Relaxed structures from a DFT study of the reaction O-H* + SiMe3Cl + pyridine → O-SiMe3* + pyridine·HCl (first ligand exchange) on α-cristobalite SiO2(101) with 4.9 single silanols per nm²

They can include metastable forms and reference structures, such as a clean host or a free molecule. Learned potentials proposed many of the starting structures, and made any amorphous part.

A slab (C3H24O64Si33), relaxed in r2SCAN+rVV10 with the first 40 atoms held:
124
Lattice="12.8567 0 0 -2.0524 12.6918 0 0 0 27.5" pbc="T T F"
H 7.08 2.814 6
H 3.353 5.987 6
H -0.375 9.16 6
H 8.755 12.333 6
H 1.73 0.184 6.474
H 10.859 3.357 6.474
H 7.132 6.53 6.474
H 3.405 9.703 6.474
O 5.86 1.102 7.332
O 2.133 4.275 7.332
O 11.262 7.448 7.332
O 7.535 10.621 7.332
Si 6.589 2.542 7.355
Si 2.862 5.715 7.355
Si -0.866 8.888 7.355
Si 8.264 12.061 7.355
Si 2.254 0.294 7.843
O 9.266 0.518 7.774
Si 11.383 3.467 7.843
O 5.539 3.691 7.774
Si 7.656 6.64 7.843
O 1.812 6.864 7.774
Si 3.929 9.813 7.843
O 10.942 10.037 7.774
O 0 2.816 7.898
O 9.129 5.989 7.898
O 5.402 9.162 7.898
O 1.675 12.335 7.898
Si 5.232 0.017 8.345
O 2.383 1.84 8.29
Si 1.505 3.19 8.345
O 11.512 5.013 8.29
Si 10.634 6.363 8.345
O 7.785 8.186 8.29
Si 6.907 9.536 8.345
O 4.058 11.358 8.29
O 7.806 2.577 8.414
O 4.078 5.75 8.414
O 0.351 8.923 8.414
O 9.48 12.096 8.414
Si 10.774 11.237 8.848
Si 9.108 1.719 8.853
O 10.408 2.677 8.864
Si 5.378 4.893 8.853
O 6.681 5.848 8.863
Si 1.65 8.065 8.853
O 2.952 9.02 8.864
O -0.775 12.188 8.866
O 5.255 0.631 9.84
O 1.525 3.821 9.83
O 10.666 7.009 9.821
O 6.93 10.182 9.821
O 10.525 10.653 10.331
O 8.935 1.149 10.354
O 5.193 4.333 10.358
O 1.459 7.489 10.351
O 9.222 5.327 11.219
O 5.475 8.518 11.232
Si 4.609 0.399 11.3
O 0.108 2.135 11.261
Si 0.871 3.563 11.278
Si 9.996 6.749 11.258
Si 6.265 9.934 11.265
O 1.735 11.696 11.29
O 3.617 1.633 11.631
O -0.154 4.763 11.625
O 8.964 7.941 11.598
O 5.251 11.139 11.613
Si 9.415 1.358 11.889
Si 5.683 4.548 11.888
Si 1.936 7.699 11.884
Si 11.05 10.824 11.85
O -0.341 10.17 11.988
O 10.884 0.74 12.138
O 7.153 3.931 12.122
O 3.41 7.09 12.124
O 9.536 2.924 12.265
O 5.798 6.113 12.272
O 2.042 9.259 12.278
O -1.659 12.382 12.251
O 5.767 0.4 12.429
Si 12.439 1.081 12.384
O 2.034 3.594 12.404
Si 8.701 4.299 12.365
O 11.154 6.766 12.388
Si 4.951 7.485 12.37
O 7.43 9.937 12.386
Si 1.168 10.619 12.36
Si 8.739 9.062 12.746
O 8.353 0.595 12.832
Si 3.375 2.765 12.762
O 4.636 3.771 12.845
Si -0.382 5.907 12.751
O 0.892 6.901 12.832
O 10.023 10.045 12.832
Si 5.059 12.252 12.781
O 8.918 5.001 13.822
O 5.142 8.188 13.831
O 1.266 11.276 13.82
O -0.178 1.728 13.86
H 0.735 1.706 14.178
O 3.037 2.081 14.202
H 9.812 4.934 14.185
O -0.732 5.223 14.187
H 6.043 8.184 14.183
O 8.396 8.338 14.163
H 4.848 10.579 14.237
O 4.902 11.54 14.226
H 8.726 7.441 14.291
H -0.278 4.407 14.418
H 3.631 1.395 14.52
H 1.292 8.401 15.117
H -1.274 10.074 15.173
H 2.871 9.137 15.382
Si 1.068 10.848 15.417
H -1.217 11.795 15.55
C 1.822 9.169 15.686
C -0.758 10.828 15.773
H 2.949 12.329 16.011
H 3.449 0.41 16.42
C 1.946 12.156 16.408
H 1.772 8.888 16.741
H -0.954 10.604 16.824
H 2.055 11.847 17.45

A slab (C3H24O64Si33), relaxed in r2SCAN+rVV10 with the first 40 atoms held:
124
Lattice="12.8567 0 0 -2.0524 12.6918 0 0 0 27.5" pbc="T T F"
H 7.08 2.814 6
H 3.353 5.987 6
H -0.375 9.16 6
H 8.755 12.333 6
H 1.73 0.184 6.474
H 10.859 3.357 6.474
H 7.132 6.53 6.474
H 3.405 9.703 6.474
O 5.86 1.102 7.332
O 2.133 4.275 7.332
O 11.262 7.448 7.332
O 7.535 10.621 7.332
Si 6.589 2.542 7.355
Si 2.862 5.715 7.355
Si -0.866 8.888 7.355
Si 8.264 12.061 7.355
Si 2.254 0.294 7.843
O 9.266 0.518 7.774
Si 11.383 3.467 7.843
O 5.539 3.691 7.774
Si 7.656 6.64 7.843
O 1.812 6.864 7.774
Si 3.929 9.813 7.843
O 10.942 10.037 7.774
O 0 2.816 7.898
O 9.129 5.989 7.898
O 5.402 9.162 7.898
O 1.675 12.335 7.898
Si 5.232 0.017 8.345
O 2.383 1.84 8.29
Si 1.505 3.19 8.345
O 11.512 5.013 8.29
Si 10.634 6.363 8.345
O 7.785 8.186 8.29
Si 6.907 9.536 8.345
O 4.058 11.358 8.29
O 7.806 2.577 8.414
O 4.078 5.75 8.414
O 0.351 8.923 8.414
O 9.48 12.096 8.414
Si 10.777 11.239 8.845
Si 9.108 1.719 8.851
O 10.408 2.677 8.863
Si 5.378 4.894 8.855
O 6.68 5.848 8.864
Si 1.647 8.064 8.851
O 2.952 9.018 8.866
O -0.772 12.189 8.866
O 5.24 0.619 9.848
O 1.55 3.845 9.815
O 10.646 7.009 9.824
O 6.953 10.161 9.828
O 8.944 1.137 10.348
O 1.423 7.491 10.344
O 10.547 10.661 10.332
O 5.19 4.334 10.36
O 0.16 2.123 11.208
Si 4.65 0.391 11.332
Si 0.898 3.562 11.257
O 9.238 5.346 11.272
Si 10.016 6.764 11.288
O 5.488 8.525 11.273
Si 6.31 9.921 11.282
O 1.824 11.661 11.379
O -0.153 4.732 11.61
O 5.306 11.145 11.602
O 3.634 1.594 11.693
O 9.004 7.963 11.662
Si 11.096 10.842 11.839
Si 9.466 1.357 11.867
Si 5.702 4.532 11.886
Si 1.949 7.638 11.866
O 3.43 7.018 12.001
O -0.302 10.159 11.965
O 10.94 0.739 12.093
O 7.169 3.896 12.087
O 9.571 2.922 12.234
O -1.586 12.4 12.232
Si 12.491 1.088 12.345
O 5.814 6.092 12.294
O 2.064 9.19 12.316
O 5.845 0.422 12.422
O 2.062 3.595 12.377
Si 8.708 4.281 12.378
O 11.209 6.767 12.38
Si 4.946 7.449 12.361
O 7.467 9.924 12.407
Si 1.206 10.558 12.381
O 8.434 0.582 12.839
Si 3.387 2.766 12.785
Si -0.362 5.866 12.751
O 0.937 6.83 12.836
Si 8.807 9.102 12.804
O 10.073 10.107 12.843
Si 5.126 12.256 12.762
O 4.667 3.747 12.854
O -0.144 1.771 13.81
O 8.842 4.901 13.87
O 5.123 8.052 13.861
O 1.281 11.209 13.875
H 4.925 8.984 14.006
H 0.76 1.744 14.152
O 3.007 2.152 14.243
H 9.734 5.07 14.199
O -0.712 5.158 14.173
O 4.962 11.48 14.163
H -0.403 4.255 14.301
O 8.684 8.48 14.29
H 7.984 7.838 14.442
H 0.864 10.712 14.582
H 3.659 1.609 14.699
H 5.785 1.361 15.32
H 4.596 0.036 15.451
Si 4.799 11.87 15.77
C 5.504 0.467 15.884
H 8.769 0.729 15.854
H 3.379 9.893 16.192
H 7.214 11.774 16.246
C 6.425 12.516 16.391
H 5.075 9.532 16.521
C 4.3 10.296 16.621
H 5.295 0.768 16.913
H 8.432 0.065 17.456
H 4.13 10.453 17.688

A molecule (C5ClH6N), relaxed in r2SCAN+rVV10:
13
C5ClH6N
H -2.145 0.418 -0.971
Cl -3.447 0.679 -1.567
C 1.57 -0.306 0.711
C 0.497 -1.14 0.996
C -0.729 -0.864 0.413
N -0.898 0.173 -0.405
C 0.125 0.979 -0.684
C 1.383 0.773 -0.144
H 2.542 -0.494 1.15
H 0.605 -1.989 1.657
H -1.609 -1.473 0.591
H -0.092 1.801 -1.358
H 2.196 1.444 -0.388
